Relaxed surfaces of Er3Pt (Pnma)

Miller indices refer to the conventional cell with roughly a = 7.0 Å, b = 9.5 Å, c = 6.4 Å. A slab's termination, or an adsorbate's site, needn't be the most stable one. Unless it was free, the lattice is the bulk crystal's, which may come from another functional.

A (010) slab (24 Er and 8 Pt atoms, net moment 4 μB), relaxed in r2SCAN:
32
Lattice="6.3847 0 0 0 6.964 0 0 0 33.0914" pbc="T T F"
Er 4.342 1.246 7.851
Er 5.235 4.728 7.851
Er 0.9 0.223 9.353
Er 2.292 3.705 9.353
Pt 6.024 2.72 9.533
Pt 3.553 6.202 9.533
Er 4.348 1.291 11.302
Er 5.229 4.773 11.302
Er 1.175 2.248 12.326
Er 2.018 5.73 12.326
Pt 2.889 0.791 14.088
Pt 0.304 4.273 14.088
Er 4.023 3.304 14.238
Er 5.554 6.786 14.238
Er 1.143 2.259 15.901
Er 2.049 5.741 15.901
Er 4.336 1.223 17.19
Er 5.241 4.705 17.19
Er 0.83 0.178 18.854
Er 2.362 3.66 18.854
Pt 6.081 2.691 19.004
Pt 3.496 6.173 19.004
Er 4.367 1.234 20.766
Er 5.21 4.716 20.766
Er 1.156 2.191 21.79
Er 2.037 5.673 21.79
Pt 2.832 0.762 23.558
Pt 0.36 4.244 23.558
Er 4.092 3.259 23.739
Er 5.485 6.741 23.739
Er 1.149 2.236 25.24
Er 2.043 5.718 25.24

A (031) slab (48 Er and 16 Pt atoms, net moment 8.5 μB), relaxed in r2SCAN:
64
Lattice="6.964 0 0 0 21.3771 0 0 0 25.4858" pbc="T T F"
Er 0.22 10.237 8.123
Er 3.262 20.925 8.123
Pt 0.826 0.732 8.203
Er 1.293 6.47 8.161
Pt 2.655 11.42 8.203
Er 2.189 17.159 8.161
Er 4.811 5.709 8.398
Er 5.635 16.398 8.398
Er 2.254 3.084 8.545
Er 1.228 13.772 8.545
Er 3.709 8.957 8.851
Er 6.737 19.646 8.851
Er 5.691 2.223 9.098
Er 4.755 12.911 9.098
Pt 6.245 7.976 9.413
Pt 4.201 18.664 9.413
Pt 2.763 5.472 10.232
Pt 0.719 16.16 10.232
Er 1.29 0.601 10.954
Er 0.184 4.623 10.984
Er 2.192 11.289 10.954
Er 3.298 15.311 10.984
Er 1.335 7.86 11.313
Er 5.743 10.476 11.333
Er 2.147 18.548 11.313
Er 4.703 21.164 11.333
Er 4.726 7.069 11.639
Er 5.72 17.757 11.639
Er 3.658 3.212 11.731
Er 6.788 13.901 11.731
Pt 6.209 2.153 12.034
Pt 4.237 12.841 12.034
Pt 0.755 10.491 13.452
Pt 2.727 21.18 13.452
Er 2.238 5.576 13.847
Er 3.306 9.432 13.754
Er 1.244 16.264 13.847
Er 0.176 20.121 13.754
Er 1.221 2.168 14.152
Er 5.629 4.784 14.173
Er 2.261 12.857 14.152
Er 4.817 15.473 14.173
Er 4.772 1.355 14.532
Er 6.78 8.021 14.502
Er 5.674 12.044 14.532
Er 3.666 18.71 14.502
Pt 4.201 7.173 15.254
Pt 6.245 17.861 15.254
Pt 0.719 4.669 16.073
Pt 2.763 15.357 16.073
Er 1.273 10.421 16.387
Er 2.209 21.11 16.387
Er 3.255 3.687 16.635
Er 0.227 14.376 16.635
Er 4.71 9.561 16.941
Er 5.736 20.249 16.941
Er 2.153 6.935 17.088
Er 1.329 17.623 17.088
Pt 4.308 1.224 17.283
Er 5.671 6.174 17.325
Pt 6.137 11.912 17.283
Er 4.775 16.863 17.325
Er 6.744 2.408 17.362
Er 3.702 13.096 17.362

A (021) slab (36 Er and 12 Pt atoms, net moment 5.5 μB), relaxed in r2SCAN:
48
Lattice="6.964 0 0 0 15.9109 0 0 0 26.2932" pbc="T T F"
Er 1.275 12.978 7.747
Er 3.755 15.442 7.929
Er 4.744 12.237 8.17
Er 2.22 9.708 8.685
Pt 6.189 14.647 8.744
Pt 0.822 7.297 8.751
Er 3.257 6.121 8.859
Er 5.696 8.943 9.351
Er 2.291 2.344 9.561
Er 6.761 4.946 9.797
Er 5.696 1.562 9.9
Pt 2.707 12.393 10.002
Pt 4.228 4.159 10.538
Er 1.306 14.988 10.526
Er 0.132 11.68 10.812
Er 4.691 14.239 11.054
Er 1.293 7.651 11.465
Pt 0.764 1.852 11.825
Er 3.663 10.385 11.764
Er 4.705 6.918 11.972
Pt 6.216 9.376 12.237
Er 2.167 4.323 12.395
Er 3.288 1.003 12.712
Er 5.701 3.596 12.868
Er 2.219 13.123 13.425
Er 6.77 15.716 13.581
Er 5.649 12.395 13.898
Pt 2.734 7.343 14.056
Er 1.223 9.8 14.321
Er 0.181 6.333 14.529
Pt 4.246 14.867 14.468
Er 4.775 9.068 14.828
Er 1.209 2.48 15.24
Er 3.614 5.039 15.482
Er 4.788 1.731 15.767
Pt 0.746 12.559 15.755
Pt 6.189 4.326 16.292
Er 2.214 15.157 16.394
Er 3.279 11.773 16.496
Er 5.773 14.375 16.732
Er 2.214 7.776 16.943
Er 6.739 10.598 17.434
Pt 2.707 2.072 17.549
Pt 4.304 9.421 17.542
Er 5.702 7.011 17.609
Er 1.262 4.481 18.123
Er 0.273 1.277 18.364
Er 4.757 3.741 18.547

A (110) slab (24 Er and 8 Pt atoms, net moment 7.6 μB), relaxed in r2SCAN:
32
Lattice="6.3847 0 0 0 11.7727 0 0 0 25.2271" pbc="T T F"
Er 5.501 11.123 7.737
Pt 3.549 1.305 7.966
Er 4.19 4.216 8.336
Er 4.078 7.909 8.325
Er 0.965 5.993 8.509
Er 1.007 2.306 8.667
Pt 0.293 8.658 8.944
Er 2.192 10.846 9.148
Pt 6.016 3.916 10.4
Er 4.339 1.522 10.491
Er 5.541 10.04 11.035
Er 5.197 6.484 11.158
Er 2.003 8.003 11.226
Er 2.273 4.409 11.35
Pt 2.872 10.629 11.841
Er 1.152 1.102 12.048
Er 5.232 3.603 13.179
Pt 3.513 5.849 13.386
Er 4.112 0.296 13.877
Er 4.382 8.475 14.001
Er 1.188 9.994 14.069
Er 0.844 6.438 14.192
Er 2.046 3.183 14.736
Pt 0.369 0.789 14.827
Er 4.192 5.632 16.079
Pt 6.091 7.82 16.283
Er 5.378 2.399 16.561
Er 5.42 10.485 16.718
Er 2.195 0.489 16.891
Er 2.307 8.569 16.903
Pt 2.835 3.4 17.261
Er 0.884 5.355 17.49
